Relaxed surfaces of La2SnBi (Cmcm)

Miller indices refer to the conventional cell with roughly a = 4.7 Å, b = 25.4 Å, c = 4.5 Å. A slab's termination, or an adsorbate's site, needn't be the most stable one. Unless it was free, the lattice is the bulk crystal's, which may come from another functional.

A (111) slab with N added as an adsorbate (6 Bi, 12 La, 1 N and 6 Sn atoms), relaxed in RPBE with the first 14 atoms held:
25
Lattice="6.6811 0 0 -1.7559 12.9617 0 0 0 23.6287" pbc="T T F"
Sn 6.199 0.485 6.652
La 2.825 1.019 6.76
Bi 2.772 4.237 6.941
La 6.103 4.068 7.199
Bi -0.562 7.4 7.288
La 2.779 7.464 7.546
Sn 2.73 11.223 7.831
La -0.622 10.631 7.915
Sn 2.881 0.173 9.937
La 6.218 0.619 10.017
La 2.871 3.633 10.378
Bi -0.463 3.865 10.414
Bi 2.904 6.95 10.715
La -0.431 7.182 10.751
Sn -0.388 10.67 11.165
La 2.933 10.167 11.582
La 2.842 0.334 13.2
Sn 4.431 12.911 13.357
La -0.425 3.446 13.642
N 3.607 9.225 13.695
Bi 2.945 3.503 13.809
La 3.049 6.988 13.953
Bi -0.286 6.656 14.175
La -0.953 9.851 14.351
Sn 2.702 10.91 14.952

A (111) slab with N added as an adsorbate (6 Bi, 12 La, 1 N and 6 Sn atoms), relaxed in RPBE with the first 14 atoms held:
25
Lattice="6.6811 0 0 -1.7559 12.9617 0 0 0 23.6287" pbc="T T F"
Sn 6.199 0.485 6.652
La 2.825 1.019 6.76
Bi 2.772 4.237 6.941
La 6.103 4.068 7.199
Bi -0.562 7.4 7.288
La 2.779 7.464 7.546
Sn 2.73 11.223 7.831
La -0.622 10.631 7.915
Sn 2.881 0.173 9.937
La 6.218 0.619 10.017
La 2.871 3.633 10.378
Bi -0.463 3.865 10.414
Bi 2.904 6.95 10.715
La -0.431 7.182 10.751
La 2.913 10.19 11.028
Sn -0.43 10.672 11.218
Sn 4.659 12.493 13.152
La 3.097 0.112 13.424
La -0.342 3.397 13.601
Bi 2.99 3.445 13.838
La 2.951 6.721 13.94
Bi -0.374 6.571 14.166
Sn 3.101 10.251 14.533
La -0.272 9.893 14.61
N 1.289 11.377 14.898

A (111) slab (6 Bi, 12 La and 6 Sn atoms), relaxed in RPBE with the first 14 atoms held:
24
Lattice="6.6811 0 0 -1.7559 12.9617 0 0 0 23.6287" pbc="T T F"
Sn 6.199 0.485 6.652
La 2.825 1.019 6.76
Bi 2.772 4.237 6.941
La 6.103 4.068 7.199
Bi -0.562 7.4 7.288
La 2.779 7.464 7.546
Sn 2.73 11.223 7.831
La -0.622 10.631 7.915
Sn 2.881 0.173 9.937
La 6.218 0.619 10.017
La 2.871 3.633 10.378
Bi -0.463 3.865 10.414
Bi 2.904 6.95 10.715
La -0.431 7.182 10.751
La 2.903 10.196 11.116
Sn -0.443 10.641 11.194
La 3.063 0.186 13.214
Sn 4.628 12.545 13.294
La -0.34 3.353 13.581
Bi 2.999 3.416 13.843
La 3.023 6.75 13.931
Bi -0.33 6.578 14.192
La -0.378 9.794 14.37
Sn 2.927 10.323 14.478
